Relaxed crystal structures

Cu2ZnSnTe2Se2 (C2), relaxed in HSE06+D3:
{"group": "C2", "cell": {"a": 13.027, "b": 5.832, "c": 5.817, "beta": 116.17}, "sites": [["Cu", "4c", 0.2499, 0, 0.2779], ["Zn", "2a", 0, 0.518, 0], ["Sn", "2b", 0, 0.9803, 0.5], ["Te", "4c", 0.1374, 0.257, 0.8945], ["Se", "4c", 0.1306, 0.7407, 0.3719]]}

Cu2MgGeTe4 (I-42m), relaxed in HSE06+D3:
{"group": "I-42m", "cell": {"a": 6.079, "c": 11.756}, "sites": [["Cu", "4d", 0, 0.5, 0.25], ["Mg", "2a", 0, 0, 0], ["Ge", "2b", 0, 0, 0.5], ["Te", "8i", 0.2375, 0.2375, 0.3657]]}

Cu2MgGeTe4 (I-42m), relaxed in HSEsol:
{"group": "I-42m", "cell": {"a": 6.126, "c": 11.815}, "sites": [["Cu", "4d", 0, 0.5, 0.25], ["Mg", "2a", 0, 0, 0], ["Ge", "2b", 0, 0, 0.5], ["Te", "8i", 0.2359, 0.2359, 0.3648]]}

Ba2Cu2ZrS5 (C2/m), relaxed in HSE06+D3:
{"group": "C2/m", "cell": {"a": 13.413, "b": 3.898, "c": 9.021, "beta": 116.35}, "sites": [["Ba", "4i", 0.1776, 0, 0.7035], ["Cu", "4i", 0.4471, 0, 0.7081], ["Zr", "2a", 0, 0, 0], ["S", "2d", 0, 0.5, 0.5], ["S", "4i", 0.1465, 0, 0.3013], ["S", "4i", 0.3881, 0, 0.0522]]}
